Relaxed structures: Au(111) on HfO2(001) (tetragonal zirconia structure)

The metal film is strained to fit the substrate, and the learned potential PET-MAD placed it. DFT then relaxed the substrate's upper half and the film's two nearest planes, with the rest of the film rigid.

The substrate's slab alone (20 Hf and 40 O atoms), relaxed in r2SCAN+rVV10:
60
Lattice="3.5686 3.5686 0 -7.1372 10.7058 0 0 0 30.779" pbc="T T F"
O -1.844 3.571 5.5
O 1.724 3.571 5.5
O -1.844 7.14 5.5
O -5.413 10.708 5.5
O -1.844 10.708 5.5
Hf -0.063 3.571 6.44
Hf 3.506 3.571 6.44
Hf -3.631 7.139 6.44
Hf -0.063 7.139 6.44
Hf -3.631 10.708 6.44
O -0.059 1.786 7.373
O -0.059 5.355 7.373
O -3.628 8.924 7.373
O -0.059 8.924 7.373
O -3.628 12.492 7.373
O -1.828 3.57 8.092
O 1.741 3.57 8.092
O -1.828 7.139 8.092
O -5.396 10.707 8.092
O -1.828 10.707 8.092
Hf -1.78 5.355 9.068
Hf 1.788 5.355 9.068
Hf -5.349 8.923 9.068
Hf -1.78 8.923 9.068
Hf -5.349 12.492 9.068
O 0 1.784 10.091
O -3.569 5.353 10.091
O 0 5.353 10.091
O -3.569 8.921 10.091
O -3.569 12.49 10.091
O -1.771 3.57 10.719
O 1.797 3.567 10.718
O -1.772 7.136 10.719
O -5.341 10.706 10.719
O -1.772 10.706 10.719
Hf -0.004 3.571 11.7
Hf 3.563 3.569 11.699
Hf -3.574 7.137 11.7
Hf -0.005 7.137 11.698
Hf -3.574 10.706 11.699
O 0.153 1.785 12.655
O -3.416 5.352 12.656
O 0.171 5.355 12.653
O -3.409 8.921 12.655
O -3.41 12.49 12.656
O -1.505 3.575 13.447
O 2.059 3.567 13.447
O -1.51 7.134 13.446
O -5.079 10.707 13.445
O -1.51 10.707 13.446
Hf -1.4 5.354 14.369
Hf 2.169 5.354 14.359
Hf -4.968 8.922 14.362
Hf -1.4 8.921 14.361
Hf -4.967 12.49 14.363
O 0.359 1.783 15.289
O -3.212 5.352 15.294
O 0.36 5.357 15.292
O -3.21 8.921 15.289
O -3.209 12.49 15.293

The strained film alone (36 Au atoms), relaxed in r2SCAN+rVV10:
36
Lattice="3.5686 3.5686 0 -7.1372 10.7058 0 0 0 30.779" pbc="T T F"
Au 0.031 2.166 17.927
Au 2.8 2.959 17.933
Au -1.944 4.155 17.927
Au 0.826 4.947 17.934
Au -3.937 6.137 17.923
Au -1.163 6.927 17.922
Au -3.139 8.914 17.927
Au -5.122 10.894 17.919
Au -2.34 11.689 17.94
Au 0.397 0.534 20.376
Au -1.586 2.516 20.36
Au 1.185 3.311 20.362
Au -0.794 5.298 20.378
Au -2.778 7.276 20.368
Au 0.001 8.069 20.378
Au -4.757 9.261 20.369
Au -1.984 10.048 20.36
Au -3.965 12.036 20.382
Au 1.578 1.651 22.768
Au -0.405 3.634 22.768
Au 2.371 4.427 22.768
Au -2.388 5.616 22.768
Au 0.388 6.409 22.768
Au -4.37 7.599 22.768
Au -1.595 8.392 22.768
Au -6.353 9.581 22.768
Au -3.577 10.374 22.768
Au -0.009 2.048 25.135
Au 2.767 2.841 25.135
Au -1.991 4.03 25.135
Au 0.784 4.823 25.135
Au -3.974 6.013 25.135
Au -1.198 6.806 25.135
Au -3.181 8.788 25.135
Au -5.163 10.771 25.135
Au -2.387 11.564 25.135

The substrate's slab alone (20 Hf and 40 O atoms), relaxed in r2SCAN+rVV10:
60
Lattice="3.5686 3.5686 0 -7.1372 10.7058 0 0 0 30.779" pbc="T T F"
O -1.844 3.571 5.5
O 1.724 3.571 5.5
O -1.844 7.14 5.5
O -5.413 10.708 5.5
O -1.844 10.708 5.5
Hf -0.063 3.571 6.44
Hf 3.506 3.571 6.44
Hf -3.631 7.139 6.44
Hf -0.063 7.139 6.44
Hf -3.631 10.708 6.44
O -0.059 1.786 7.373
O -0.059 5.355 7.373
O -3.628 8.924 7.373
O -0.059 8.924 7.373
O -3.628 12.492 7.373
O -1.828 3.57 8.092
O 1.741 3.57 8.092
O -1.828 7.139 8.092
O -5.396 10.707 8.092
O -1.828 10.707 8.092
Hf -1.78 5.355 9.068
Hf 1.788 5.355 9.068
Hf -5.349 8.923 9.068
Hf -1.78 8.923 9.068
Hf -5.349 12.492 9.068
O 0 1.784 10.091
O -3.569 5.353 10.091
O 0 5.353 10.091
O -3.569 8.921 10.091
O -3.569 12.49 10.091
O -1.785 3.568 10.707
O 1.784 3.568 10.707
O -1.785 7.137 10.707
O -5.353 10.705 10.707
O -1.785 10.705 10.707
Hf 0.002 3.564 11.695
Hf -3.566 7.133 11.695
Hf 0.002 7.133 11.695
Hf -3.566 10.701 11.695
Hf -3.566 14.27 11.695
O -0.025 1.78 12.658
O -0.025 5.348 12.658
O -3.594 8.917 12.658
O -0.025 8.917 12.658
O -3.594 12.486 12.658
O -1.825 3.564 13.403
O 1.744 3.564 13.403
O -1.825 7.132 13.403
O -5.393 10.701 13.403
O -1.825 10.701 13.403
Hf 1.733 1.779 14.329
Hf -1.835 5.348 14.329
Hf 1.733 5.348 14.329
Hf -5.404 8.917 14.329
Hf -1.835 8.917 14.329
O -0.048 1.78 15.264
O -0.048 5.348 15.264
O -3.616 8.917 15.264
O -0.048 8.917 15.264
O -3.616 12.485 15.264

The strained film alone (36 Au atoms), relaxed in r2SCAN+rVV10:
36
Lattice="3.5686 3.5686 0 -7.1372 10.7058 0 0 0 30.779" pbc="T T F"
Au 0.428 2.665 17.196
Au 3.203 3.458 17.196
Au -1.555 4.648 17.196
Au 1.221 5.441 17.196
Au -3.537 6.63 17.196
Au -0.762 7.423 17.196
Au -5.52 8.613 17.196
Au -2.744 9.406 17.196
Au -4.727 11.389 17.196
Au 0.792 1.076 19.652
Au -1.19 3.059 19.652
Au 1.585 3.852 19.652
Au -3.173 5.041 19.652
Au -0.397 5.834 19.652
Au -2.38 7.817 19.652
Au -4.362 9.799 19.652
Au -1.587 10.592 19.652
Au -3.569 12.575 19.652
Au -0.786 1.432 22.039
Au 1.99 2.225 22.039
Au 0.007 4.207 22.039
Au -1.975 6.19 22.039
Au 0.8 6.983 22.039
Au -3.958 8.172 22.039
Au -1.182 8.965 22.039
Au -5.941 10.155 22.039
Au -3.165 10.948 22.039
Au 0.404 2.621 24.406
Au 3.179 3.414 24.406
Au -1.579 4.604 24.406
Au 1.197 5.397 24.406
Au -3.562 6.586 24.406
Au -0.786 7.379 24.406
Au -5.544 8.569 24.406
Au -2.768 9.362 24.406
Au -4.751 11.344 24.406
